Relaxed structures from a DFT study of an O vacancy near the interface of SiO2 on the polar faces of 4H-SiC

They can include metastable forms and reference structures, such as a clean host or a free molecule. Learned potentials proposed many of the starting structures, and made any amorphous part.

A periodic cell (C182H16O125Si240), relaxed in HSE06:
563
Lattice="10.6704 11.089 0 -11.524 11.089 0 -0.8096 0.6209 25.9901" pbc="T T T"
C 4.069 4.634 0.502
C 3.64 15.723 0.511
C -7.923 7.625 0.632
C 3.175 7.627 0.634
C -6.559 12.72 0.627
C 0.976 5.303 0.73
C -4.934 6.864 0.707
C 6.163 6.865 0.71
C -2.814 9.04 0.702
C 8.282 9.034 0.711
C -3.546 12.139 0.747
C 7.546 12.138 0.746
C 4.521 12.724 0.665
C 0.549 16.391 0.734
C 1.901 2.381 0.76
C -1.074 3.055 0.801
C -1.907 6.073 0.814
C 0.193 8.292 0.816
C -5.774 9.816 0.769
C 5.315 9.819 0.793
C -8.763 10.565 0.756
C 2.332 10.565 0.775
C -0.655 11.205 0.785
C 10.436 11.206 0.776
C 1.471 13.473 0.777
C -1.497 14.143 0.809
C -4.48 14.983 0.79
C 6.614 14.982 0.79
C -2.333 17.159 0.82
C -0.236 19.382 0.812
Si 2.76 5.852 1.174
Si -7.878 13.983 1.22
Si 3.212 13.988 1.246
Si 2.332 16.941 1.178
Si -6.213 8.088 1.331
Si 4.883 8.088 1.339
Si -4.051 10.33 1.277
Si 7.043 10.329 1.282
Si -5.78 16.22 1.298
Si 5.317 16.22 1.3
Si 1.478 19.912 1.346
Si 0.618 3.58 1.39
Si -2.352 4.324 1.4
Si -0.218 6.587 1.445
Si -3.237 7.328 1.351
Si 1.905 8.821 1.353
Si -1.105 9.503 1.386
Si -7.044 11.047 1.351
Si 4.047 11.046 1.376
Si -10.051 11.752 1.383
Si 1.047 11.754 1.398
Si -4.913 13.268 1.361
Si 6.181 13.268 1.367
Si 0.191 14.671 1.401
Si -2.778 15.412 1.405
Si -0.645 17.677 1.446
Si -3.664 18.414 1.358
Si -1.534 20.592 1.384
Si -1.877 12.456 1.514
Si 9.216 12.457 1.508
C 2.758 5.843 3.126
C 2.33 16.933 3.129
C -3.216 7.323 3.235
C -6.213 8.076 3.215
C 4.883 8.074 3.222
C 1.912 8.807 3.24
C -4.056 10.315 3.194
C 7.041 10.315 3.199
C -7.051 11.038 3.234
C -4.922 13.243 3.244
C 6.175 13.243 3.249
C -7.892 13.985 3.154
C 3.202 13.989 3.171
C -5.791 16.202 3.198
C 5.307 16.203 3.2
C -3.643 18.411 3.239
C 1.485 19.897 3.233
C 0.628 3.609 3.267
C -2.355 4.359 3.27
C -0.216 6.573 3.296
C -1.091 9.523 3.266
C 4.043 11.038 3.253
C -10.046 11.758 3.262
C 1.051 11.759 3.274
C -1.914 12.478 3.345
C 9.183 12.478 3.341
C 0.2 14.7 3.276
C -2.782 15.448 3.274
C -0.642 17.663 3.297
C -1.518 20.612 3.264
Si 2.351 4.125 3.818
Si 4.453 6.343 3.825
Si -4.5 8.574 3.836
Si 6.596 8.574 3.84
Si -6.208 14.478 3.843
Si 4.889 14.479 3.85
Si 1.922 15.217 3.829
Si 4.027 17.433 3.824
Si 0.219 1.896 3.923
Si -0.645 4.844 3.895
Si -3.654 5.598 3.856
Si 1.504 7.073 3.854
Si -1.511 7.806 3.892
Si -7.484 9.311 3.862
Si 3.613 9.309 3.872
Si 0.625 10.027 3.887
Si -2.365 10.751 3.904
Si 8.732 10.752 3.904
Si -5.346 11.52 3.862
Si 5.751 11.52 3.869
Si -8.329 12.269 3.852
Si 2.766 12.27 3.866
Si -0.209 12.986 3.931
Si -3.219 13.724 3.897
Si 7.879 13.724 3.897
Si -1.072 15.935 3.899
Si -4.082 16.686 3.858
Si 1.077 18.164 3.853
Si -1.938 18.896 3.892
Si 0.198 21.117 3.881
C 2.349 4.125 5.73
C -3.652 5.598 5.746
C 4.457 6.345 5.728
C 1.498 7.074 5.748
C -4.504 8.567 5.734
C 6.593 8.567 5.738
C -6.208 14.471 5.743
C 4.89 14.472 5.748
C 1.921 15.216 5.738
C -4.079 16.686 5.748
C 4.03 17.435 5.727
C 1.071 18.164 5.748
C 0.206 1.898 5.796
C -0.65 4.85 5.772
C -1.51 7.808 5.772
C -7.486 9.306 5.756
C 3.611 9.306 5.764
C 0.625 10.03 5.779
C -2.37 10.755 5.782
C 8.727 10.755 5.782
C -5.351 11.507 5.753
C 5.747 11.507 5.759
C -8.335 12.263 5.755
C 2.762 12.264 5.766
C -0.222 12.987 5.802
C -3.224 13.722 5.774
C 7.874 13.722 5.774
C -1.077 15.94 5.775
C -1.936 18.898 5.773
C 0.198 21.12 5.774
Si 0.645 3.629 6.379
Si -2.366 4.362 6.373
Si 2.767 5.844 6.381
Si -0.212 6.579 6.37
Si -3.23 7.329 6.362
Si -6.21 8.069 6.369
Si 4.888 8.068 6.372
Si -9.185 8.8 6.388
Si 1.911 8.799 6.391
Si -1.084 9.532 6.401
Si -4.08 10.278 6.396
Si 7.018 10.278 6.399
Si -7.057 11.027 6.388
Si 4.041 11.027 6.394
Si -10.037 11.758 6.402
Si 1.059 11.758 6.407
Si -1.942 12.485 6.388
Si 9.156 12.485 6.387
Si -4.936 13.227 6.377
Si 6.162 13.228 6.38
Si -7.907 13.982 6.384
Si 3.19 13.983 6.391
Si 0.218 14.719 6.384
Si -2.793 15.451 6.374
Si -5.792 16.201 6.36
Si 5.306 16.202 6.361
Si 2.34 16.935 6.383
Si -0.639 17.669 6.372
Si -3.657 18.418 6.363
Si -1.51 20.622 6.4
C -2.365 4.359 8.25
C -0.21 6.583 8.245
C -3.235 7.334 8.236
C -5.797 16.203 8.241
C 5.3 16.203 8.243
C -0.637 17.672 8.246
C -3.661 18.424 8.237
C 0.647 3.629 8.256
C 2.761 5.843 8.278
C -6.21 8.066 8.263
C 4.888 8.066 8.266
C -9.188 8.798 8.278
C 1.909 8.798 8.28
C -1.085 9.536 8.283
C -4.083 10.281 8.286
C 7.015 10.281 8.289
C -7.061 11.022 8.284
C 4.036 11.023 8.29
C -10.042 11.76 8.29
C 1.054 11.76 8.295
C -1.946 12.481 8.258
C 9.152 12.481 8.257
C -4.943 13.216 8.258
C 6.155 13.216 8.261
C -7.909 13.975 8.282
C 3.188 13.976 8.288
C 0.22 14.718 8.26
C -2.792 15.448 8.25
C 2.334 16.932 8.28
C -1.511 20.626 8.283
Si -1.055 3.106 8.848
Si -1.934 6.116 8.823
Si -1.483 14.195 8.849
Si -4.532 14.948 8.834
Si 6.565 14.948 8.835
Si -2.36 17.206 8.824
Si 1.054 5.347 8.909
Si -4.933 6.833 8.887
Si -7.907 7.567 8.915
Si 3.19 7.567 8.916
Si 0.199 8.302 8.901
Si -2.8 9.047 8.902
Si -5.788 9.785 8.92
Si 5.309 9.785 8.924
Si -8.764 10.524 8.914
Si 2.333 10.524 8.918
Si -11.759 11.267 8.907
Si -0.663 11.267 8.909
Si -3.649 12.008 8.915
Si 7.449 12.008 8.917
Si -6.641 12.741 8.938
Si 4.457 12.742 8.943
Si -9.612 13.491 8.923
Si 1.484 13.491 8.927
Si -7.489 15.698 8.915
Si 3.608 15.698 8.918
Si 0.627 16.436 8.911
Si -5.359 17.922 8.888
Si -0.227 19.391 8.9
Si -3.226 20.137 8.904
C -1.046 3.093 10.707
C -1.936 6.12 10.669
C -1.473 14.182 10.708
C -4.543 14.937 10.682
C 6.554 14.937 10.684
C -2.363 17.21 10.67
C 1.05 5.342 10.816
C -4.934 6.83 10.783
C -7.906 7.567 10.819
C 3.191 7.568 10.819
C 0.192 8.295 10.789
C -2.804 9.045 10.794
C -5.79 9.783 10.823
C 5.307 9.785 10.828
C -8.771 10.524 10.801
C 2.325 10.525 10.806
C -11.766 11.274 10.797
C -0.67 11.274 10.799
C -3.648 12.012 10.823
C 7.45 12.012 10.826
C -9.617 13.498 10.827
C 1.479 13.498 10.831
C -7.487 15.698 10.82
C 3.609 15.697 10.824
C 0.623 16.43 10.819
C -5.361 17.92 10.783
C -0.234 19.384 10.789
C -3.23 20.135 10.797
C -6.646 12.739 10.866
C 4.451 12.739 10.871
Si -2.367 4.354 11.089
Si -2.794 15.444 11.09
Si -5.328 5.093 11.388
Si 2.762 5.843 11.449
Si -0.26 6.561 11.393
Si -3.217 7.299 11.384
Si -9.202 8.799 11.416
Si 1.894 8.8 11.418
Si -1.087 9.542 11.393
Si -4.08 10.28 11.437
Si 7.017 10.281 11.442
Si -10.054 11.764 11.405
Si 1.041 11.765 11.411
Si -4.921 13.255 11.447
Si -5.755 16.182 11.386
Si -0.687 17.649 11.394
Si -3.644 18.388 11.385
Si -1.512 20.632 11.394
Si -1.512 1.425 11.454
Si 0.602 3.621 11.454
Si -6.199 8.059 11.463
Si 4.897 8.062 11.464
Si -7.078 10.997 11.479
Si 4.018 10.999 11.485
Si -1.94 12.514 11.453
Si 6.176 13.254 11.452
Si -7.925 13.99 11.498
Si 3.171 13.99 11.503
Si 0.173 14.709 11.458
Si 2.335 16.931 11.453
C -2.363 4.336 12.812
C -2.79 15.426 12.812
C -5.285 5.08 13.268
C -0.29 6.529 13.292
C -3.201 7.266 13.278
C -9.224 8.794 13.29
C 1.872 8.795 13.292
C -1.087 9.556 13.261
C -4.083 10.278 13.325
C 7.014 10.28 13.33
C -10.052 11.765 13.261
C 1.04 11.767 13.268
C -5.712 16.171 13.264
C -0.717 17.618 13.293
C -3.629 18.357 13.278
C -1.512 20.645 13.262
C -1.518 1.449 13.431
C 0.559 3.624 13.405
C 2.779 5.858 13.351
C -6.184 8.052 13.404
C 4.911 8.057 13.406
C -7.082 10.977 13.402
C 4.011 10.981 13.409
C -1.95 12.539 13.427
C -4.909 13.268 13.377
C 6.189 13.266 13.383
C 0.129 14.711 13.41
C 2.351 16.945 13.356
C -7.947 14.01 13.46
C 3.148 14.01 13.464
Si -0.908 4.79 13.839
Si -3.464 5.434 13.788
Si -1.507 7.812 13.84
Si -1.337 15.879 13.842
Si -3.892 16.524 13.788
Si -1.933 18.9 13.84
Si -2.746 2.88 13.872
Si -6.55 6.294 13.92
Si 4.548 6.299 13.916
Si 1.415 7.07 13.889
Si -10.484 10.044 13.881
Si 0.61 10.044 13.882
Si -2.375 10.773 13.926
Si 8.724 10.771 13.931
Si -3.175 13.969 13.869
Si 0.988 18.159 13.89
Si 0.221 1.871 13.991
Si 2.239 4.197 14.036
Si -4.439 8.524 13.955
Si 6.658 8.524 13.957
Si -7.549 9.21 14.034
Si 3.545 9.215 14.04
Si -5.36 11.52 13.96
Si 5.735 11.519 13.97
Si -8.368 12.234 13.959
Si 2.722 12.236 13.968
Si -0.216 12.959 14.001
Si -6.181 14.505 13.958
Si 4.914 14.503 13.961
Si 1.808 15.284 14.043
C -2.381 4.406 15.128
C -2.812 15.492 15.13
H 1.256 7.139 15.336
H 0.828 18.231 15.337
O -6.326 6.154 15.55
O 4.78 6.166 15.544
O -1.563 7.94 15.47
O -10.432 10.211 15.525
O 0.657 10.209 15.526
O -1.99 19.024 15.469
O 1.975 4.494 15.649
O -4.111 8.557 15.584
O 6.985 8.553 15.587
O -2.369 10.508 15.556
O 8.73 10.5 15.561
O -5.461 11.549 15.575
O 5.623 11.538 15.587
O -8.577 12.111 15.587
O 2.501 12.12 15.597
O -6.019 14.724 15.588
O 5.068 14.715 15.591
O 0.426 1.654 15.651
O -7.785 8.924 15.651
O 3.301 8.947 15.659
O -0.034 12.736 15.663
O 1.54 15.572 15.657
Si -2.616 8.998 16.12
Si -3.043 20.077 16.123
H -2.398 4.447 16.213
Si -9.999 11.627 16.219
Si 1.075 11.63 16.22
H -2.83 15.527 16.215
Si -6.355 16.009 16.512
Si 4.728 15.995 16.52
H -0.716 1.766 17.072
Si 2.379 5.144 17.086
O 2.418 6.758 17.09
Si -8.04 8.229 17.11
Si 3.035 8.261 17.123
Si -5.349 11.829 17.145
Si 1.938 16.213 17.101
O 1.977 17.829 17.098
Si 5.766 11.843 17.152
H -1.215 12.755 17.289
O 6.997 12.866 17.337
O -4.126 12.848 17.387
O -7.666 15.665 17.391
O 3.419 15.652 17.402
O -4.861 5.264 17.658
O -2.357 8.936 17.687
O -6.692 12.541 17.722
O 4.431 12.555 17.747
O -5.279 16.383 17.652
O -2.785 20.001 17.689
O -6.581 8.147 17.785
O 4.49 8.206 17.811
O -5.081 10.386 17.84
O -9.873 11.485 17.82
O 1.178 11.489 17.823
O -1.097 1.543 17.93
O 6.039 10.411 17.869
O -9.011 9.096 18.073
O 2.021 9.097 18.075
O -1.615 12.538 18.137
O 1.485 4.598 18.317
O 1.042 15.659 18.331
Si 8.168 13.24 18.384
O -2.398 3.771 18.516
Si -3.025 13.205 18.511
Si -5.549 9.047 18.622
Si 5.549 9.076 18.648
O -2.873 14.827 18.592
O -2.179 6.469 18.708
O -2.615 17.543 18.752
Si -2.726 7.979 18.93
Si -9.612 10.32 18.946
Si -3.16 19.062 18.944
O -4.336 8.067 19.032
Si 1.425 10.326 18.955
O -4.771 19.166 19.046
Si -7.01 13.313 19.115
Si 4.073 13.305 19.144
Si -5.696 16.138 19.24
Si -5.26 5.034 19.252
O -8.567 13.702 19.272
O 2.504 13.669 19.271
O -6.081 14.581 19.381
O 4.987 14.58 19.428
Si -2.434 5.066 19.489
Si -2.89 16.144 19.539
Si 1.859 3.726 19.644
H -6.295 5.949 19.723
O 0.014 10.079 19.7
Si 1.395 14.771 19.657
H -6.755 17.029 19.702
O -0.352 21.104 19.662
O 7.753 12.535 19.779
O -3.551 12.543 19.902
O -6.265 9.541 19.965
O 4.843 9.562 20.001
O -3.911 5.213 20.13
O 0.505 3.026 20.183
O 2.481 10.648 20.166
O -8.581 10.667 20.172
O 0.029 14.085 20.198
O -4.374 16.327 20.156
O -2.065 8.58 20.258
O -6.573 12.267 20.256
O 4.489 12.255 20.288
O -2.487 19.686 20.258
O -1.348 4.854 20.658
Si -7.018 10.776 20.656
Si 4.029 10.766 20.677
O -1.814 15.914 20.713
Si -1.076 9.709 20.841
Si -1.432 20.768 20.815
O 2.413 4.675 20.865
O 1.963 15.695 20.888
Si -0.532 3.608 21.295
O 9.257 10.97 21.318
Si 8.252 12.244 21.28
Si -1.014 14.641 21.325
O -2.006 10.94 21.357
Si -3.041 12.217 21.411
O -1.559 2.456 21.738
O 1.045 6.718 21.768
O -2.076 13.508 21.764
O 0.607 17.737 21.775
O -0.281 9.032 22.084
O -0.661 20.077 22.064
Si 1.644 5.262 22.172
O -6.439 10.721 22.172
O 4.507 10.686 22.225
O 6.923 12.014 22.197
Si 1.192 16.28 22.193
O 0.402 4.233 22.483
O -0.056 15.256 22.508
Si 0.184 7.656 22.767
Si -0.234 18.7 22.765
Si -5.3 11.625 22.947
Si 5.627 11.522 23.061
O -1.127 6.801 23.226
O -1.561 17.876 23.229
O 2.536 5.501 23.503
O 2.09 16.527 23.519
O -6.198 12.715 23.754
O 4.815 12.654 23.847
O 1.146 7.947 24.043
O 0.724 18.979 24.045
O -2.266 4.469 24.129
O -2.69 15.546 24.132
O -4.783 10.746 24.201
O -7.397 14.793 24.219
O -1.342 2.04 24.337
O -6.029 6.011 24.313
O -7.165 8.194 24.281
O 3.939 8.187 24.283
O -4.439 8.291 24.299
O -8.737 10.097 24.326
O 6.179 10.649 24.291
O -11.079 11.296 24.342
O 0.032 11.283 24.348
O -8.811 12.636 24.343
O -1.77 13.112 24.347
O 3.746 14.796 24.256
O -6.442 17.088 24.319
O -4.839 19.339 24.303
O 2.402 10.13 24.356
O -2.308 10.342 24.379
O 2.226 12.689 24.39
O -2.795 21.471 24.361
Si -1.507 5.885 24.492
Si -1.934 16.962 24.498
Si -7.838 16.264 24.603
Si 3.259 16.259 24.613
Si -7.365 13.285 24.709
Si -5.782 7.529 24.831
Si 5.324 7.519 24.833
Si -8.664 8.553 24.772
Si 2.446 8.573 24.775
Si -3.747 9.696 24.832
Si 7.327 9.678 24.846
Si 3.682 13.299 24.77
Si -9.573 11.33 24.901
Si 1.526 11.339 24.925
Si -1.432 11.628 24.917
Si 9.645 11.641 24.904
Si -2.299 3.129 25.07
Si -2.716 14.213 25.08
O -0.099 5.678 25.31
O -0.526 16.752 25.315
O -2.549 6.771 25.37
O 7.024 13.239 25.361
O -4.073 13.253 25.367
O -2.97 17.848 25.378
H 1.002 3.009 25.656
H -4.838 4.498 25.686
H -0.637 8.868 25.713
H -6.607 10.448 25.664
H 4.475 10.454 25.691
H 0.578 14.101 25.673
H -5.258 15.592 25.686
H -1.069 19.955 25.708
